Relaxed structures: MoTc on amorphous HfO2

The learned potential PET-MAD made the oxide and the electrode by melting and quenching. DFT then relaxed the atoms toward forces of 0.1 eV/Å.

A periodic stack of oxide and electrode (Hf42Mo41O84Tc40), relaxed in r2SCAN:
207
Lattice="10.5 0 0 0 10.5 0 0 0 26.0172" pbc="T T T"
O 8.784 2.788 0.159
Hf 3.609 5.31 0.235
Hf 5.3 10.299 0.478
O 1.178 1.784 0.836
O 10.08 7.579 0.948
O 2.3 6.712 0.975
O 6.885 8.803 0.965
Hf 6.6 6.715 1.059
O 0.578 4.206 1.623
O 8.917 0.395 1.702
O 5.077 5.569 1.748
O 4.427 8.934 1.712
O 1.695 9.563 1.669
O 3.268 3.96 1.773
Hf 10.262 9.245 1.999
Hf 10.202 5.934 2.086
O 8.163 5.954 2.197
O 5.851 0.617 2.313
Hf 1.844 2.74 2.542
Hf 2.829 8.088 2.461
Hf 6.781 9.283 3.028
O 6.357 7.363 3.1
O 0.803 7.38 3.154
O 2.853 1.063 3.281
O 8.82 8.421 3.322
Hf 9.017 1.398 3.462
Hf 4.306 4.751 3.483
O 0.064 2.674 3.621
O 3.205 6.411 3.788
O 5.516 3.092 3.899
Hf 4.766 1.2 4
O 9.709 5.416 3.985
O 10.477 10.463 3.95
O 2.746 3.596 4.154
Hf 7.854 6.504 4.279
O 7.826 0.066 4.357
O 2.41 8.875 4.451
O 5.356 9.811 4.514
O 8.165 2.778 4.678
O 6.032 5.544 4.885
Hf 1.835 0.143 5.093
Hf 1.587 6.893 5.083
Hf 9.898 3.891 5.302
Hf 9.4 9.212 5.368
O 7.569 8.173 5.452
O 3.333 1.466 5.689
Hf 6.495 3.52 5.743
O 1.197 4.932 5.677
O 10.192 7.375 5.787
O 8.185 4.946 5.939
O 5.862 1.508 5.993
O 0.582 2.235 6.058
O 4.333 4.288 6.059
Hf 2.438 3.326 6.206
Hf 6.527 9.973 6.236
O 0.632 9.832 6.443
O 3.084 6.951 6.479
Hf 4.977 6.328 6.652
O 8.479 10.414 6.704
O 5.644 8.245 7.048
Tc 4.277 1.082 7.559
Tc 10.386 6.698 7.752
Tc 8.37 4.707 7.966
Mo 0.078 2.091 8.074
Tc 4.152 4.279 8.175
Tc 1.915 9.989 8.193
Mo 2.221 6.634 8.345
Mo 4.343 9.264 8.275
Tc 8.441 10.299 8.696
Tc 0.236 4.385 8.852
Tc 2.247 2.305 8.968
Mo 6.572 7.768 9.028
Mo 10.299 8.711 9.092
Tc 8.079 2.517 9.226
Mo 6.39 4.825 9.229
Mo 6.259 0.231 9.597
Mo 4.936 2.565 9.754
Tc 4.357 6.574 9.814
Mo 8.828 6.65 9.87
Tc 2.627 4.602 10.086
Tc 2.41 8.411 10.118
Mo 3.607 0.315 10.289
Tc 1.008 0.486 10.361
Tc 9.062 0.848 10.94
Mo 8.601 4.452 11.028
Mo 0.713 6.304 10.994
Mo 7.924 8.835 10.997
Mo 0.292 3.127 11.208
Tc 5.097 8.932 11.266
Mo 6.409 6.359 11.533
Mo 6.864 2.644 11.589
Tc 0.151 8.761 11.66
Tc 4.778 4.33 11.784
Mo 2.602 2.324 11.87
Mo 3.545 7.046 12.207
Tc 4.758 1.283 12.326
Tc 6.949 0.104 12.54
Tc 2.635 9.7 12.53
Tc 2.283 4.853 12.647
Mo 8.852 6.844 12.825
Tc 0.583 0.732 12.938
Tc 8.913 2.216 13.101
Tc 10.145 4.716 13.311
Tc 9.021 9.691 13.453
Mo 7.183 4.706 13.585
Mo 6.51 7.977 13.603
Mo 0.852 7.302 13.671
Tc 4.868 9.87 14.111
Mo 4.319 3.324 14.19
Tc 4.803 5.854 14.175
Mo 1.18 2.832 14.258
Tc 3.022 1.019 14.579
Mo 6.582 1.791 14.613
Mo 3.306 7.985 14.671
Mo 1.116 9.668 14.917
Mo 2.091 5.334 15.082
Tc 8.629 3.468 15.275
Tc 9.254 8.301 15.458
Mo 9.454 0.904 15.567
Tc 9.806 5.795 15.576
Tc 7.052 9.796 15.629
Mo 7.175 6.714 15.787
Tc 5.917 4.197 16.109
Tc 3.164 3.261 16.436
Mo 4.899 1.176 16.493
Mo 1.366 7.305 16.625
Tc 0.394 3.524 16.69
Tc 4.277 6.458 16.694
Mo 1.634 1.239 16.823
Tc 3.435 9.43 16.774
Mo 7.423 1.951 17.278
Mo 5.651 8.47 17.406
Mo 0.376 9.5 17.423
Tc 8.232 4.449 17.504
Mo 8.375 9.872 17.711
Mo 2.68 5.119 17.921
Mo 9.137 7.26 17.995
Tc 9.701 1.808 18.102
Mo 0.135 5.276 18.282
Mo 6.664 6.13 18.293
O 5.712 1.585 18.657
Hf 5.099 3.528 18.732
Tc 2.354 10.433 18.703
O 5.72 8.729 19.632
O 3.267 4.255 19.709
O 8.18 9.933 19.735
Hf 1.494 2.891 19.838
O 7.919 6.9 19.795
Hf 6.322 0.126 20.01
O 5.454 5.994 20.029
O 0.442 4.746 20.147
Hf 10.165 10.111 20.195
O 2.779 1.386 20.322
O 10.275 1.716 20.256
O 1.645 9.572 20.73
O 5.496 3.568 20.834
Hf 9.326 5.747 20.872
O 10.007 8.081 21.039
Hf 6.42 7.484 21.135
Hf 4.213 5.19 21.412
O 7.27 1.232 21.466
O 8.754 3.842 21.505
O 2.402 5.997 21.639
O 5.012 0.145 21.67
Hf 1.425 7.77 21.809
Hf 3.075 0.118 21.877
O 1.207 3.039 22.001
Hf 6.955 3.099 22.026
O 7.115 9.136 22.102
O 9.813 0.061 22.202
O 8.048 6.665 22.377
Hf 9.932 2.116 22.497
O 5.046 6.774 22.521
O 3.169 8.652 22.452
O 0.064 6.022 22.564
O 3.576 3.976 22.92
Hf 9.048 8.631 22.938
Hf 1.574 4.718 23.191
Hf 6.577 0.265 23.341
O 0.631 8.499 23.45
O 5.604 2.165 23.518
O 2.642 0.964 23.638
O 7.124 4.388 23.562
O 8.13 1.968 23.697
O 10.119 3.848 23.83
Hf 8.819 5.589 24.126
Hf 4.057 7.873 24.141
O 8.182 9.904 24.271
Hf 3.829 2.54 24.415
O 2.478 6.374 24.352
O 5.257 9.542 24.462
O 0.133 1.467 24.559
O 9.197 7.475 24.578
O 2.224 3.776 25.066
Hf 6.945 3.267 25.21
O 2.538 8.875 25.198
Hf 0.808 7.525 25.313
O 0.05 5.523 25.489
Hf 1.759 0.248 25.555
Hf 8.911 0.726 25.587
O 4.987 3.717 25.607
O 4.983 6.732 25.552
O 6.747 1.087 25.652
Hf 0.229 3.375 25.796
O 7.557 5.299 25.769
O 10.431 9.786 25.908
O 3.728 1.019 25.96

A periodic stack of oxide and electrode (Hf42Mo41O84Tc40), relaxed in r2SCAN:
207
Lattice="10.5 0 0 0 10.5 0 0 0 25.9496" pbc="T T T"
O 0.481 0.95 0.013
O 9.16 8.313 0.142
O 6.421 9.177 0.077
Hf 5.477 3.552 0.219
Hf 6.857 0.606 0.325
O 4.93 1.491 0.397
O 7.341 2.639 0.488
O 0.946 6.008 0.931
Hf 2.378 7.569 0.863
O 3.592 9.279 1.085
O 2.397 1.379 1.604
O 4.058 3.524 1.641
O 8.34 0.128 1.656
O 9.859 3.586 1.744
O 6.952 7.242 1.68
Hf 5.329 8.502 1.797
Hf 0.422 1.77 1.866
O 6.249 4.634 1.886
O 4.016 6.762 1.888
Hf 9.607 8.904 2.048
O 1.183 8.512 2.19
O 5.788 10.45 2.253
Hf 4.3 1.595 2.514
Hf 7.778 3.355 2.464
O 9.409 6.871 2.548
Hf 0.089 5.259 2.731
O 0.139 0.12 2.982
Hf 4.281 5 2.977
O 6.249 2.172 3.113
O 2.211 5.009 3.171
Hf 7.437 6.656 3.609
O 8.647 1.889 3.714
O 8.499 4.825 3.68
O 8.356 8.918 3.676
Hf 7.31 0.319 3.757
O 0.799 2.628 3.76
O 5.774 8.239 3.805
O 3.399 0.341 3.892
Hf 1.785 9.572 3.909
O 3.823 3.028 4.16
O 5.721 5.558 4.362
O 0.526 8.045 4.597
O 3.079 8.122 4.733
O 0.477 5.355 4.894
Hf 1.97 3.804 4.969
O 5.783 0.247 5.128
Hf 10.078 1.504 5.137
O 8.323 6.938 5.367
Hf 4.808 8.905 5.511
O 0.739 10.359 5.486
O 8.552 0.057 5.585
Hf 9.428 8.639 5.663
Hf 4.183 1.533 5.762
O 3.239 5.306 5.79
Hf 1.783 6.892 5.793
O 2.158 2.112 6.029
O 9.891 3.231 6.109
Hf 9.317 5.232 6.241
O 3.498 10.226 6.419
Hf 5.372 5.202 6.481
O 5.32 3.063 6.561
O 7.372 4.641 6.609
O 5.283 7.341 6.665
O 10.377 7.119 6.893
Mo 1.174 10.389 7.571
Mo 8.685 0.048 7.82
Mo 7.125 2.789 7.864
Tc 2.66 5.119 7.998
Mo 9.671 2.381 8.1
Tc 2.013 2.546 8.054
Mo 1.468 8.122 8.338
Tc 3.767 10.282 8.448
Mo 4.327 2.657 8.519
Mo 3.927 7.396 8.498
Tc 6.597 7.758 8.463
Tc 9.222 7.317 8.629
Mo 7.813 5.265 8.654
Mo 6.245 0.402 8.971
Mo 0.41 4.651 9.015
Tc 4.988 5.33 9.33
Tc 10.446 10.479 9.699
Mo 2.501 1.002 10.211
Mo 6.349 3.442 10.206
Tc 8.082 9.108 10.193
Tc 8.104 1.321 10.252
Tc 1.696 6.35 10.271
Tc 5.165 8.989 10.402
Tc 0.477 2.365 10.52
Tc 8.88 3.777 10.547
Tc 3.078 3.869 10.565
Mo 2.569 8.882 10.67
Mo 6.561 6.658 10.831
Tc 9.263 6.271 10.874
Mo 4.944 1.436 11.018
Tc 3.969 6.543 11.321
Mo 10.431 8.376 11.39
Mo 0.602 4.685 11.988
Tc 6.465 10.226 12.294
Mo 9.013 0.153 12.422
Tc 4.901 4.088 12.365
Mo 1.02 0.145 12.537
Tc 7.273 2.446 12.559
Mo 7.863 7.933 12.727
Mo 2.478 2.63 12.782
Mo 7.932 4.897 12.751
Mo 3.525 10.46 12.829
Tc 10.076 2.579 12.932
Tc 4.905 8.323 12.893
Mo 1.913 7.919 13.03
Mo 2.689 5.517 13.499
Tc 5.611 6.079 13.701
Tc 10.035 6.156 13.686
Mo 5.026 1.746 13.828
Mo 9.794 8.969 14.22
Mo 7.452 0.593 14.684
Mo 9.009 3.549 14.944
Mo 6.414 3.709 14.88
Tc 1.084 3.922 14.903
Tc 10.481 1.156 15.069
Tc 3.825 7.522 15.113
Tc 2.7 1.631 15.223
Tc 7.995 6.202 15.156
Mo 6.743 8.415 15.193
Tc 1.995 9.706 15.207
Tc 4.657 9.97 15.249
Mo 3.946 3.965 15.297
Mo 1.007 7.259 15.476
Mo 5.59 6.026 16.476
Tc 5.334 1.858 16.572
Tc 9.117 9.472 16.573
Tc 8.242 1.565 16.656
Mo 10.019 5.509 16.749
Tc 2.608 5.647 16.735
Tc 7.421 4.18 17.125
Mo 0.856 0.144 17.198
Tc 6.595 10.036 17.206
Tc 10.266 2.942 17.277
Mo 2.253 2.928 17.432
Mo 3.715 0.245 17.529
Mo 4.665 8.154 17.538
Tc 2.121 8.289 17.493
Tc 7.849 7.227 17.606
Tc 4.976 4.093 17.836
Mo 10.24 7.735 18.166
Mo 1.34 5.06 18.594
O 7.314 10.472 19.139
O 9.1 2.508 19.16
Hf 7.071 2.015 19.307
Hf 8.493 4.902 19.451
O 4.05 0.065 19.636
O 1.976 3.232 19.617
O 5.063 2.622 19.699
O 4.689 7.975 19.68
O 7.622 6.721 19.907
O 4.933 5.147 19.994
Hf 5.761 9.704 20.103
Hf 3.156 1.731 20.199
O 10.203 7.802 20.195
O 1.31 0.726 20.376
O 2.048 5.963 20.355
Hf 0.114 2.479 20.508
O 10.265 4.611 20.516
O 7.372 3.677 20.714
Hf 3.861 6.549 20.81
O 6.488 1.033 21.219
Hf 0.217 9.647 21.157
Hf 5.394 3.721 21.396
O 9.451 1.071 21.604
Hf 0.464 6.343 21.606
O 1.68 8.243 21.678
Hf 7.682 7.369 21.782
O 6.2 8.825 21.927
O 3.793 2.44 21.974
O 9.072 8.893 22.164
O 1.026 2.626 22.335
O 3.92 4.921 22.343
O 8.987 5.894 22.336
O 6.376 5.871 22.592
Hf 7.66 1.427 22.807
O 4.049 7.505 22.775
O 1.43 5.238 23.013
O 6.469 3.133 23.169
O 0.716 10.085 23.212
Hf 2.589 3.471 23.341
O 9.001 2.947 23.505
Hf 7.896 4.618 23.55
Hf 2.275 8.359 23.614
O 0.316 7.367 23.734
Hf 5.615 9.064 23.942
Hf 0.168 1.716 23.997
Hf 4.685 5.871 24.007
O 7.669 8.041 23.976
O 6.425 0.416 24.145
Hf 9.589 9.033 24.176
O 3.724 9.719 24.241
O 8.929 0.462 24.319
O 2.379 1.65 24.334
O 0.838 3.611 24.842
O 4.002 4.127 24.83
Hf 0.546 5.561 24.915
O 2.675 6.697 24.928
O 6.476 5.123 25.085
O 8.975 5.609 25.076
O 5.388 7.359 25.134
O 1.522 9.019 25.486
Hf 7.464 7.01 25.71
Hf 2.579 0.303 25.76

A periodic stack of oxide and electrode (Hf42Mo41O84Tc40), relaxed in r2SCAN:
207
Lattice="10.5 0 0 0 10.5 0 0 0 25.7249" pbc="T T T"
Hf 2.493 0.478 0.102
O 2.788 2.592 0.607
Hf 1.508 4.258 0.69
Hf 5.748 9.765 0.661
O 8.367 2.611 0.778
Hf 0.093 7.882 0.77
O 6.726 7.933 0.908
O 2.08 9.071 1.06
Hf 9.903 1.203 1.239
O 9.396 6.307 1.171
O 7.038 5.351 1.301
O 4.052 0.426 1.42
O 5.128 3.251 1.411
O 1.587 6.35 1.354
O 4.153 6.591 1.624
O 9.799 9.582 1.609
O 10.464 3.518 1.692
O 7.288 0.108 1.904
Hf 6.668 2.084 1.933
O 1.432 0.944 2.207
Hf 8.783 4.649 2.318
O 2.709 4.312 2.355
Hf 5.987 6.895 2.532
O 5.037 8.864 2.484
Hf 3.659 2.515 2.696
Hf 3.211 9.449 2.774
Hf 2.857 6.09 3.242
Hf 8.509 9.677 3.342
O 9.576 0.982 3.411
O 5.408 1.516 3.409
O 7.797 3.065 3.365
O 7.365 8.059 3.601
O 7.219 5.562 3.715
O 2.108 8.005 3.762
O 9.763 5.471 3.861
O 3.224 0.394 4.118
Hf 1.094 1.222 4.187
O 4.655 3.877 4.207
O 4.632 6.62 4.182
O 2.413 2.684 4.345
O 9.821 8.387 4.266
O 10.414 2.815 4.804
O 7.471 0.242 4.887
O 2.007 5.254 4.9
Hf 8.494 6.871 4.858
Hf 8.512 2.135 5.141
Hf 5.16 0.693 5.224
Hf 6.326 4.534 5.243
O 4.952 9.253 5.502
O 0.935 10.204 5.501
Hf 1.019 8.182 5.596
Hf 0.138 4.629 5.661
O 6.505 2.501 5.782
Hf 3.303 3.76 5.838
O 8.422 4.252 5.863
O 6.768 6.57 5.967
O 10.252 6.623 6.122
Hf 4.77 7.426 6.149
O 2.754 7.443 6.346
O 4.031 1.909 6.437
O 4.772 5.048 6.511
Tc 8.005 10.104 6.838
O 1.572 3.767 6.96
Mo 10.379 0.088 7.249
Tc 7.301 7.873 7.545
Mo 6.711 1.913 7.76
Tc 0.31 2.437 7.84
Tc 8.821 3.647 7.94
Tc 9.875 6.492 8.209
Tc 2.514 7.276 8.372
Tc 4.153 1.772 8.545
Tc 4.514 4.93 8.588
Mo 2.052 4.773 8.849
Tc 0.933 9.241 8.924
Tc 6.505 9.88 8.874
Mo 3.878 9.718 9.085
Tc 8.559 1.167 9.189
Tc 7.533 6.042 9.227
Mo 5.268 7.41 9.235
Mo 9.013 8.545 9.325
Mo 2.013 1.119 9.616
Tc 6.734 3.433 9.685
Mo 0.027 2.65 10.304
Mo 0.494 6.831 10.43
Mo 5.788 1.162 10.505
Tc 3.773 3.349 10.544
Mo 9.153 4.645 10.487
Mo 3.392 6.471 10.868
Mo 2.367 8.862 10.995
Mo 5.635 5.17 11.129
Mo 10.459 0.242 11.23
Tc 5.466 8.802 11.337
Tc 7.865 9.852 11.255
Mo 1.414 4.625 11.442
Mo 7.712 7.13 11.478
Tc 3.62 0.542 11.611
Tc 8.014 2.017 11.722
Tc 10.051 8.373 12.215
Mo 2.039 2.323 12.589
Tc 7.457 4.44 12.62
Tc 9.857 5.801 12.827
Mo 5.174 2.587 12.865
Tc 3.747 4.74 12.991
Mo 9.951 3.013 13.102
Tc 1.846 7.022 13.067
Mo 6.263 0.203 13.205
Tc 5.574 6.786 13.234
Tc 3.847 8.684 13.234
Tc 1.416 9.879 13.371
Mo 9.239 0.345 13.569
Tc 7.638 8.566 13.846
Tc 1.511 4.677 14.137
Mo 3.683 0.668 14.243
Mo 7.575 2.459 14.504
Mo 8.123 6.076 14.624
Tc 5.715 4.453 14.715
Mo 1.356 1.509 14.936
Mo 3.506 6.337 15.219
Mo 0.269 7.159 15.173
Tc 3.434 3.233 15.329
Tc 9.824 4.276 15.278
Tc 5.271 9.204 15.304
Tc 10.129 9.612 15.625
Mo 2.269 8.871 15.707
Tc 6.046 6.821 15.81
Mo 7.507 10.442 15.801
Mo 5.505 1.803 15.912
Mo 9.543 1.783 16.25
Tc 7.542 4.178 16.649
Tc 1.559 4.745 16.625
Mo 8.35 8.178 16.795
Mo 3.641 0.515 17.019
Mo 4.564 4.776 17.139
Mo 1.023 0.165 17.461
Mo 2.102 7.015 17.529
Mo 4.647 8.029 17.513
Mo 9.697 6.089 17.596
Mo 7.383 1.97 17.684
Tc 1.868 2.429 17.658
Tc 9.96 3.659 17.934
Mo 7.023 6.191 17.973
Tc 5.867 10.088 18.035
Tc 8.876 10.119 18.249
O 3.34 7.662 19.126
O 4.536 4.226 19.158
O 0.513 6.649 19.165
O 0.371 10.173 19.322
Hf 4.343 2.231 19.411
O 6.699 2.567 19.483
O 2.244 2.983 19.677
Hf 1.267 4.751 19.916
Hf 8.013 4.241 19.967
Hf 4.517 6.072 20.028
O 10.029 3.557 20.092
O 6.696 5.971 20.111
O 8.808 8.88 20.13
Hf 0.417 1.595 20.152
Hf 6.958 8.225 20.208
O 6.049 10.118 20.231
O 3.111 0.722 20.347
Hf 0.19 8.252 20.326
Hf 3.87 9.364 20.273
O 9.01 1.175 20.604
O 2.726 5.78 20.859
Hf 7.059 1.322 21.139
O 1.982 8.903 21.09
O 5.024 7.79 21.159
O 4.988 1.918 21.398
O 8.602 5.372 21.741
O 7.316 3.272 21.77
O 1.279 1.552 22.014
O 1.136 4.418 21.995
O 4.856 5.168 22.03
O 0.243 7.252 22.07
O 7.19 8.499 22.28
Hf 3.378 1.243 22.429
O 4.162 9.83 22.4
Hf 6.756 4.997 22.758
O 10.123 9.718 22.798
Hf 2.955 5.055 22.863
O 7.513 0.854 23.037
Hf 1.54 8.439 23.034
Hf 10.002 4.688 23.134
O 3.362 3.154 23.284
Hf 5.229 8.319 23.301
O 3.23 7.167 23.393
O 9.579 2.752 23.503
Hf 0.142 0.993 23.596
Hf 8.288 9.432 23.69
O 1.844 10.296 23.946
O 6.253 6.612 24.024
O 6.15 3.565 24.132
O 8.302 4.943 24.328
O 3.929 1.097 24.502
Hf 7.731 2.282 24.504
O 6.456 9.452 24.518
O 0.826 4.895 24.614
O 1.214 7.667 24.87
O 9.011 0.529 25.022
O 9.046 8.033 24.983
Hf 4.492 2.959 25.136
O 3.446 5.045 25.073
O 4.288 8.624 25.257
O 0.742 1.519 25.48
Hf 7.707 6.521 25.539
Hf 3.101 7.029 25.642
O 6.194 1.438 25.67

A periodic stack of oxide and electrode (Hf42Mo41O84Tc40), relaxed in r2SCAN:
207
Lattice="10.5 0 0 0 10.5 0 0 0 26.2036" pbc="T T T"
O 4.971 0.399 0
Hf 3.42 1.758 0.035
O 9.27 8.717 0.013
Hf 7.722 7.391 0.545
Hf 3.703 7.437 0.649
O 1.532 1.251 0.721
O 7.371 0.065 1.019
O 4.749 5.745 1.01
O 9.586 6.323 1.04
O 9.374 3.176 1.158
O 1.953 6.444 1.329
O 5.751 8.068 1.404
O 5.805 3.158 1.514
O 7.219 5.533 1.498
O 3.357 9.265 1.469
Hf 7.6 2.137 1.635
O 0.731 9.589 1.706
Hf 5.36 10.1 1.83
Hf 9.26 9.813 1.951
O 3.736 1.262 2.098
O 3.161 3.916 2.424
Hf 9.109 4.857 2.377
O 8.086 8.226 2.427
Hf 2.119 0.187 2.761
O 8.895 1.006 2.947
Hf 5.845 6.066 2.941
O 6.154 1.223 3.113
Hf 2.255 5.53 3.125
O 3.92 6.812 3.144
Hf 4.632 2.853 3.188
O 7.886 3.421 3.177
O 0.374 4.679 3.405
O 1.27 1.638 3.84
O 4.772 9.755 3.751
O 8.028 5.873 3.899
O 9.775 9.293 3.937
O 5.657 4.422 4.127
O 6.008 7.482 4.404
Hf 7.974 7.95 4.42
O 2.271 9.475 4.384
O 1.875 6.989 4.657
Hf 3.955 8.155 4.75
Hf 8.972 0.756 4.965
O 4.313 1.988 5.038
Hf 0.832 3.228 4.972
O 2.613 4.379 4.986
O 7.45 9.876 5.009
O 9.387 2.791 5.147
Hf 7.481 3.849 5.134
Hf 5.658 0.441 5.204
Hf 0.642 8.658 5.343
O 7.176 1.861 5.81
O 9.38 7.584 5.765
O 0.058 0.015 6.029
O 4.041 6.871 6.317
O 4.787 9.476 6.281
O 0.366 4.883 6.428
O 8.065 5.126 6.506
Hf 2.315 5.775 6.489
Mo 3.441 2.969 6.728
O 1.083 7.451 6.979
Hf 9.582 6.268 7.304
Mo 0.644 1.069 7.693
Mo 7.36 1.87 8.063
Mo 4.921 6.361 8.087
Mo 0.799 3.69 8.165
Tc 7.119 4.981 8.336
Mo 5.196 9.206 8.258
Tc 5.157 3.265 8.456
Tc 2.801 1.808 8.746
Mo 1.395 7.973 8.867
Mo 8.173 10.101 9.005
Mo 3.166 4.764 9.069
Mo 7.132 7.353 9.196
Tc 9.484 2.308 9.332
Tc 5.58 0.756 9.542
Mo 3.087 9.774 9.486
Tc 0.284 0.055 9.761
Mo 9.357 5.022 9.759
Tc 9.652 7.989 9.804
Tc 3.891 7.401 10.159
Mo 1.262 5.954 10.421
Tc 1.43 3.307 10.732
Mo 7.04 3.278 10.672
Mo 5.373 5.203 10.675
Tc 4.167 2.799 10.833
Tc 8.089 0.936 11.06
Tc 6.374 8.998 11.078
Mo 7.659 6.232 11.401
Mo 2.658 0.89 11.508
Tc 1.148 8.808 11.576
Mo 9.633 3.864 11.941
Mo 8.879 9.175 11.949
Tc 3.183 5.062 12.002
Mo 5.66 0.831 12.123
Mo 0.027 1.189 12.065
Tc 10.055 6.703 12.189
Tc 3.805 9.278 12.231
Mo 5.101 7.144 12.595
Tc 2.268 7.282 13.144
Tc 5.05 3.137 13.184
Mo 7.781 2.642 13.29
Tc 2.43 2.721 13.36
Tc 6.472 5.098 13.395
Mo 0.984 5.099 13.631
Tc 7.832 7.556 13.725
Mo 1.198 10.213 13.802
Tc 8.712 0.177 13.969
Tc 6.152 9.405 13.974
Mo 3.822 0.51 14.264
Mo 8.796 5.066 14.329
Mo 0.075 2.494 14.406
Tc 3.916 5.29 14.507
Mo 10.22 7.827 14.657
Tc 3.885 8.257 14.774
Mo 6.422 1.293 14.964
Tc 5.944 6.892 15.384
Tc 8.6 2.7 15.773
Mo 2.019 3.955 15.808
Mo 4.243 2.678 15.851
Tc 1.895 6.73 15.859
Tc 10.091 10.472 15.945
Mo 6.361 4.215 15.952
Mo 1.932 1.322 16.058
Tc 7.799 9.16 16.131
Mo 2.01 9.3 16.208
Tc 10.285 5.01 16.382
Mo 8.171 6.587 16.579
Tc 5.123 10.314 16.588
Mo 3.966 5.351 17.115
Tc 10.373 7.851 17.173
Tc 7.772 0.864 17.332
Tc 4.289 7.922 17.293
Mo 0.221 2.579 17.484
Tc 8.092 4.239 17.745
Mo 5.745 1.883 17.942
Tc 1.599 5.33 18.143
Mo 6.494 8.466 18.181
Mo 3.25 0.316 18.268
Tc 2.615 2.866 18.301
Tc 6.058 6.039 18.265
Tc 2.204 7.981 18.375
O 9.472 1.263 18.584
O 0.088 8.598 19.229
Hf 0.328 0.014 19.489
O 8.003 3.894 19.791
Hf 8.054 1.901 20.031
O 5.982 1.974 20.008
O 1.578 5.387 20.233
Hf 3.73 5.746 20.182
O 6.277 9.057 20.205
O 3.552 0.183 20.347
O 3.382 3.654 20.319
O 5.795 5.679 20.331
Hf 0.059 6.808 20.257
O 8.518 7.28 20.404
O 3.369 7.721 20.353
O 8.874 10.349 20.692
Hf 1.273 3.456 20.889
O 10.115 2.281 20.954
Hf 4.291 2.019 21.061
Hf 7.704 5.44 21.105
Hf 4.445 9.121 21.159
O 0.85 0.01 21.448
O 9.771 5.204 21.387
Hf 7.743 8.76 21.566
O 0.864 7.621 21.778
O 7.765 1.699 22.102
O 2.404 2.154 22.121
O 3.402 5.865 22.375
Hf 9.692 0.87 22.46
O 4.402 0.47 22.639
O 7.415 6.922 22.561
O 5.023 3.097 22.677
Hf 2.272 0.282 22.848
O 1.292 4.312 22.797
O 5.802 8.781 22.751
O 3.051 8.872 22.827
O 7.833 4.329 22.868
O 8.66 9.726 23.234
Hf 2.042 7.119 23.256
Hf 9.9 4.661 23.395
Hf 6.786 2.688 23.557
O 9.698 2.485 23.897
Hf 3.287 4.194 23.867
O 0.557 0.233 24.015
O 0.021 6.536 23.984
Hf 6.035 6.99 23.997
O 6.599 0.71 24.282
O 5.141 5.241 24.29
Hf 4.933 9.936 24.362
O 2.927 0.159 24.898
O 2.465 5.724 24.901
O 2.044 2.819 25.016
O 4.409 7.972 25.002
Hf 8.104 10.173 25.137
O 6.844 8.629 25.195
O 7.259 6.077 25.296
O 4.455 3.219 25.382
O 10.464 4.488 25.419
O 1.652 8.124 25.374
O 7.269 3.039 25.548
Hf 0.111 2.524 25.755
Hf 0.635 6.324 25.92
Hf 1.046 9.963 25.86
Hf 5.956 4.527 26.11
O 9.65 0.657 26.185
